Relaxed structures from a DFT study of an O vacancy near the interface of amorphous HfO2 on amorphous InGa3Zn2O8

They can include metastable forms and reference structures, such as a clean host or a free molecule. Learned potentials proposed many of the starting structures, and made any amorphous part.

A reaction's end (Ga30H2Hf40In10O159Zn20), relaxed in HSE06:
261
Lattice="11 0 0 0 11 0 0 0 25.96" pbc="T T T"
O 6.239 8.457 0.021
Ga 0.837 4.88 0.185
O 0.633 1.377 0.409
Ga 1.795 9.385 0.565
O 4.295 0.015 0.669
O 4.494 5.784 0.733
O 0.507 8.092 0.833
O 10.25 5.86 0.948
O 3.428 8.49 0.923
Zn 4.764 1.917 0.998
In 9.751 2.465 1.118
O 7.7 10.008 1.299
Zn 7.287 0.885 1.706
O 1.817 5.54 1.661
O 7.181 5.882 1.699
Zn 7.079 7.994 1.769
In 9.781 9.849 1.824
O 1.029 10.395 1.94
O 6.218 2.628 2.149
Zn 5.728 4.595 2.095
Ga 4.507 9.796 2.096
Ga 1.406 1.32 2.156
O 3.156 2.055 2.191
Ga 0.502 6.795 2.268
O 9.031 7.832 2.309
O 0.593 3.058 2.409
O 9.351 0.879 2.474
O 8.868 3.731 2.543
Ga 8.896 5.607 2.518
In 3.461 6.791 2.464
Zn 2.63 3.878 2.688
O 5.225 8.099 2.854
O 5.774 0.067 3.007
O 1.709 7.865 3.156
O 4.25 4.936 3.358
O 10.589 5.799 3.543
O 3.334 10.189 3.455
Zn 7.557 2.854 3.642
Zn 4.053 1.028 3.704
Ga 1.505 9.673 3.719
Ga 0.205 4.097 3.926
O 10.319 9.657 3.969
O 1.185 0.759 4.071
O 8.168 6.09 4.246
In 10.105 0.804 4.505
In 9.057 7.98 4.454
Ga 6.753 10.663 4.485
O 1.945 4.309 4.553
Ga 5.474 7.876 4.698
O 7.111 8.895 4.667
O 8.045 0.969 4.933
O 3.496 6.924 4.867
O 10.288 2.947 5.023
O 6.604 3.574 5.098
Ga 3.516 5.075 5.159
O 3.713 1.912 5.318
Ga 7.245 5.204 5.52
O 1.668 9.359 5.588
O 5.892 6.412 5.691
O 5.945 0.227 6.032
In 1.941 1.129 6.024
Ga 2.809 8.064 6.116
Zn 5.103 2.864 6.205
O 4.621 8.711 6.323
O 9.777 7.892 6.389
O 10.826 0.29 6.549
Zn 0.047 9.308 6.672
Ga 7.539 1.094 6.786
Ga 10.512 3.346 6.802
O 4.097 4.506 6.831
O 10.809 5.133 7.005
O 8.126 5.149 7.149
Ga 4.83 10.364 7.168
O 1.091 2.536 7.327
Ga 9.425 6.436 7.433
Zn 5.662 7.235 7.386
O 3.119 10.994 7.427
O 9.135 2.254 7.504
O 6.396 2.303 7.608
O 2.147 7.421 7.696
O 8.362 10.739 7.828
Ga 9.973 0.629 8.221
Zn 1.111 5.795 8.189
O 7.338 7.591 8.242
In 7.781 3.613 8.642
O 0.525 9.805 8.632
O 5.844 10.352 8.684
Ga 4.316 4.662 8.758
Ga 7.536 9.328 8.84
Zn 2.016 2.57 8.925
O 4.6 6.625 8.885
Ga 2.304 10.313 8.93
O 10.428 6.837 9.023
O 3.93 2.869 9.181
Zn 5.607 1.569 9.262
O 6.127 4.626 9.497
Ga 2.926 7.361 9.451
O 9.519 4.175 9.628
O 2.468 5.431 9.597
O 3.54 9.142 9.624
Ga 10.869 8.605 9.902
O 9.096 9.052 9.94
O 2.03 0.744 9.996
O 9.986 1.029 10.071
In 6.412 6.628 10.131
O 7.393 2.066 10.152
Ga 9.751 5.794 10.44
O 1.407 7.753 10.601
O 6.578 8.827 10.555
O 1.393 3.131 10.671
Ga 4.983 9.875 10.67
O 4.9 0.712 10.808
Ga 8.327 0.775 11.127
O 8.295 6.637 11.061
Zn 0.612 0.304 11.204
In 3.362 1.981 11.267
In 10.429 3.03 11.29
Ga 1.945 4.819 11.418
Ga 8.193 8.531 11.613
O 0.019 5.218 11.651
Zn 7.237 3.191 11.82
O 3.611 3.999 11.786
O 5.167 6.645 11.829
O 0.191 9.543 11.877
H 8.895 3.489 12.104
O 8.506 10.291 12.117
O 4.596 9.422 12.407
Ga 1.104 7.999 12.506
Ga 4.807 5.071 12.579
O 10.763 1.335 12.679
O 7.385 1.442 12.654
O 2.123 6.284 12.841
O 2.613 0.904 12.888
O 6.281 4.127 13.105
Zn 5.731 8.057 13.17
O 1.199 3.672 13.319
O 7.634 8.017 13.292
Zn 10.05 10.468 13.33
O 10.57 7.283 13.364
Zn 3.387 10.209 13.571
Hf 0.252 5.428 13.849
H 9.696 4.202 13.97
Hf 1.29 1.864 14.062
O 2.052 8.587 14.078
O 4.315 5.255 14.424
Hf 7.146 0.868 14.475
Zn 8.862 7.302 14.564
Hf 3.149 6.926 14.737
O 8.755 10.73 14.886
O 5.472 2.081 14.957
O 4.906 7.91 14.965
O 0.433 10.931 15.047
Hf 5.764 4.073 15.14
O 1.628 5.649 15.377
O 5.867 10.572 15.38
O 8.283 2.234 15.452
O 3.176 10.507 15.477
O 2.716 2.248 15.553
O 0.03 2.433 15.635
O 10.079 5.863 15.59
O 7.378 5.072 15.695
Hf 9.196 4.03 15.982
Hf 9.839 0.871 16.131
Hf 1.474 9.507 16.124
Hf 4.362 0.93 16.236
O 7.913 7.888 16.18
Hf 6.101 8.822 16.467
O 2.618 7.684 16.618
O 10.92 8.101 16.695
O 5.39 4.066 17.125
Hf 0.684 6.242 17.101
Hf 1.72 3.021 17.161
O 10.947 4.165 17.194
O 10.111 10.403 17.508
O 5.848 1.229 17.637
O 5.433 7.193 17.602
O 8.444 4.309 17.82
Hf 9.087 8.524 17.753
O 9.452 1.872 17.914
O 3.424 1.956 17.939
Hf 6.83 5.637 17.862
O 4.862 9.725 17.934
O 7.435 9.726 17.897
O 2.113 10.157 17.853
O 2.171 4.855 18.028
O 0.962 1.76 18.507
Hf 3.621 8.096 18.452
O 8.221 6.884 18.718
Hf 5.231 2.87 18.83
Hf 10.045 3.668 19.013
O 10.742 5.8 18.964
O 1.617 7.54 19
Hf 6.361 10.973 19.224
Hf 10.044 0.441 19.255
Hf 2.625 0.51 19.34
O 6.113 4.759 19.515
O 10.107 8.476 19.556
O 3.795 6.475 19.699
O 6.867 2.113 19.814
Hf 1.752 5.644 19.941
O 4.575 0.955 19.999
O 3.194 9.451 20.094
O 8.325 10.833 20.11
O 0.749 10.816 20.191
O 0.733 3.896 20.343
O 8.863 4.559 20.366
O 9.872 2.082 20.48
O 4.169 3.478 20.47
Hf 9.439 6.556 20.48
Hf 0.928 8.8 20.54
O 6.1 9.788 20.932
O 2.335 1.629 21.132
Hf 4.696 5.368 21.231
Hf 7.496 3.339 21.287
O 0.384 6.83 21.297
O 8.025 7.738 21.34
Hf 0.538 2.285 21.569
O 2.618 5.625 21.771
Hf 8.066 9.678 21.811
Hf 4.335 9.089 21.88
O 10.244 9.507 21.939
Hf 4.172 2.045 22.026
O 6.587 4.973 22.046
O 5.249 7.233 22.026
O 2.254 8.475 22.161
O 4.205 0.003 22.539
O 6.179 2.195 22.523
O 9.103 5.804 22.545
O 8.648 2.861 22.9
O 4.199 4.013 22.928
Hf 7.204 6.75 22.983
O 0.459 3.49 23.14
Hf 1.603 6.805 23.101
O 0.414 0.96 23.26
O 7.12 8.788 23.472
O 8.655 10.785 23.496
Hf 9.65 4.379 23.839
Hf 10.639 10.175 23.753
O 3.148 1.744 24.032
O 0.304 8.238 23.983
O 4.241 8.963 24.021
Hf 7.081 2.263 24.417
O 3.071 6.401 24.426
O 0.271 5.821 24.516
O 5.758 6.019 24.477
Hf 3.914 10.895 24.576
O 6.068 0.366 24.7
Hf 1.258 2.208 24.695
Hf 4.117 4.534 24.812
O 8.391 6.769 24.788
O 8.01 4.015 25.008
O 1.918 10.335 24.977
Hf 7.479 9.993 25.146
O 5.406 3.058 25.419
Hf 10.163 7.393 25.414
Hf 4.603 7.503 25.374
O 10.647 3.521 25.528
O 2.305 3.856 25.479
O 9.6 9.468 25.512
Zn 7.196 5.55 25.797
O 8.205 1.373 25.888
